Relaxed surfaces of Ba2MgMoO6 (Fm-3m)

Miller indices refer to the conventional cell with roughly a = 8.1 Å. A slab's termination, or an adsorbate's site, needn't be the most stable one. Unless it was free, the lattice is the bulk crystal's, which may come from another functional.

A (110) slab (8 Ba, 4 Mg, 4 Mo and 24 O atoms), relaxed in r2SCAN+U:
40
Lattice="5.7274 0 0 0 8.0998 0 0 0 27.1182" pbc="T T F"
O 1.461 0 8.003
O 4.266 0 8.003
Mo 2.864 0 9.077
O 2.864 2.014 9.242
O 2.864 6.086 9.242
Ba 0 1.859 9.327
Ba 0 6.241 9.327
Mg 2.864 4.05 9.566
O 1.487 0 10.672
O 4.241 0 10.672
O 1.306 4.05 10.689
O 4.421 4.05 10.689
Mg 0 0 12.132
Ba 2.864 1.94 12.077
O 0 2.129 12.136
Mo 0 4.05 12.145
O 0 5.971 12.136
Ba 2.864 6.16 12.077
O 1.383 4.05 13.434
O 4.345 4.05 13.434
O 1.481 0 13.684
O 4.246 0 13.684
Mo 2.864 0 14.973
O 2.864 1.921 14.982
Ba 0 2.11 15.041
Mg 2.864 4.05 14.986
Ba 0 5.99 15.041
O 2.864 6.179 14.982
O 1.557 0 16.43
O 4.17 0 16.43
O 1.377 4.05 16.447
O 4.35 4.05 16.447
Mg 0 0 17.552
Ba 2.864 2.191 17.791
Ba 2.864 5.909 17.791
O 0 2.036 17.876
O 0 6.064 17.876
Mo 0 4.05 18.041
O 1.402 4.05 19.115
O 4.325 4.05 19.115

A (100) slab (6 Ba, 3 Mg, 3 Mo and 18 O atoms), relaxed in r2SCAN+U with the first 10 atoms held:
30
Lattice="5.7274 0 0 0 5.7274 0 0 0 26.0213" pbc="T T F"
O 2.864 2.864 11.95
Ba 2.864 0 12.046
Ba 0 2.864 12.046
O 0 0 12.143
Mo 0 0 14.071
O 1.364 1.364 14.071
O 4.364 1.364 14.071
Mg 2.864 2.864 14.071
O 1.364 4.364 14.071
O 4.364 4.364 14.071
O 0 0 7.879
Ba 2.864 0 8.064
Ba 0 2.864 8.064
O 2.864 2.864 8.081
Mg 0 0 9.914
O 1.503 1.503 10.008
O 4.224 1.503 10.008
Mo 2.864 2.864 10.01
O 1.503 4.224 10.008
O 4.224 4.224 10.008
O 0 0 16.023
O 2.864 2.864 16.117
Ba 2.864 0 16.162
Ba 0 2.864 16.162
Mo 2.864 2.864 17.943
Mg 0 0 18.101
O 1.536 1.536 18.122
O 4.192 1.536 18.122
O 1.536 4.192 18.122
O 4.192 4.192 18.122

A (111) slab (12 Ba, 6 Mg, 6 Mo and 36 O atoms), relaxed in r2SCAN+U:
60
Lattice="5.7274 0 0 0 9.9202 0 0 0 29.8292" pbc="T T F"
Mg 0 9.918 8.405
O 1.51 0.885 8.996
O 4.218 0.885 8.996
O 0 8.185 9.043
Ba 0 3.416 9.116
O 2.864 3.205 9.164
O 1.35 5.845 9.206
O 4.377 5.845 9.206
Ba 2.864 8.143 9.227
Mo 2.864 1.705 10.163
Mo 0 6.559 10.186
O 2.864 0.061 11.277
O 1.475 2.412 11.296
O 4.253 2.412 11.296
O 0 5.012 11.366
Ba 2.864 4.981 11.381
O 1.365 7.445 11.36
O 4.362 7.445 11.36
Ba 0 9.887 11.511
Mg 0 3.306 12.586
Mg 2.864 8.267 12.565
Ba 2.864 1.659 13.725
Ba 0 6.606 13.711
O 0 1.573 13.796
O 1.503 4.165 13.797
O 4.224 4.165 13.797
O 2.864 6.533 13.807
O 1.367 9.139 13.808
O 4.361 9.139 13.808
Mo 0 0 14.915
Mo 2.864 4.96 14.915
O 1.367 0.781 16.022
O 4.361 0.781 16.022
O 2.864 3.387 16.022
O 1.503 5.755 16.032
O 4.224 5.755 16.032
O 0 8.347 16.034
Ba 0 3.314 16.118
Ba 2.864 8.261 16.104
Mg 0 6.614 17.243
Mg 2.864 1.653 17.265
Ba 0 0.033 18.319
Ba 2.864 4.939 18.448
O 1.365 2.475 18.469
O 4.362 2.475 18.469
O 0 4.908 18.463
O 1.475 7.508 18.533
O 4.253 7.508 18.533
O 2.864 9.859 18.552
Mo 0 3.361 19.644
Mo 2.864 8.215 19.666
Ba 2.864 1.778 20.602
O 1.35 4.075 20.623
O 4.377 4.075 20.623
Ba 0 6.504 20.713
O 2.864 6.715 20.665
O 0 1.736 20.787
O 1.51 9.035 20.833
O 4.218 9.035 20.833
Mg 0 0.002 21.424

A (210) slab (12 Ba, 6 Mg, 6 Mo and 36 O atoms), relaxed in r2SCAN+U with the first 30 atoms held:
60
Lattice="8.0998 0 0 -4.0499 9.0558 0 0 0 27.443" pbc="T T F"
O 4.05 8.969 11.436
O 4.05 0.086 11.522
Ba -2.025 4.528 11.479
Ba 2.025 4.528 11.479
O 4.05 6.382 12.298
Mg 0 1.811 12.385
O 2.122 1.811 12.385
Mo 4.05 1.811 12.385
O 5.978 1.811 12.385
O 0 6.296 12.471
O 4.05 3.536 13.247
O 0 3.709 13.333
Ba -2.025 8.15 13.29
Ba 2.025 8.15 13.29
O 4.05 0.949 14.109
O -1.928 5.433 14.196
Mo 0 5.433 14.196
O 1.928 5.433 14.196
Mg 4.05 5.433 14.196
O 0 0.862 14.282
Ba 2.025 2.717 15.101
Ba 6.075 2.717 15.101
O 0 7.158 15.058
O 4.05 7.331 15.145
O 0 4.571 15.921
Mo 0 0 16.007
O 1.928 0 16.007
Mg 4.05 0 16.007
O 6.171 0 16.007
O 4.05 4.485 16.093
O 0 3.824 7.068
Mo 0 3.841 8.767
O 1.93 3.455 8.861
O 6.17 3.455 8.861
Mg 4.05 3.758 8.984
O 4.05 8.236 8.966
O 0 5.454 9.568
Ba 1.914 0.871 9.774
Ba 6.186 0.871 9.774
O 4.05 5.491 9.776
O 0 2.595 10.355
Mo 4.05 7.215 10.458
O 4.05 2.597 10.612
O -2.087 7.288 10.6
O 2.087 7.288 10.6
Mg 0 7.166 10.713
O 0 1.719 16.921
O 4.05 1.894 16.87
Ba -2.067 6.365 16.956
Ba 2.067 6.365 16.956
Mg 0 3.525 17.552
O 4.05 8.284 17.727
O 2.019 3.619 17.858
O 6.081 3.619 17.858
Mo 4.05 3.683 17.95
O 0 8.189 17.912
Ba 2.214 0.845 18.535
Ba 5.886 0.845 18.535
O 4.05 5.326 18.616
O 4.05 2.572 19.393
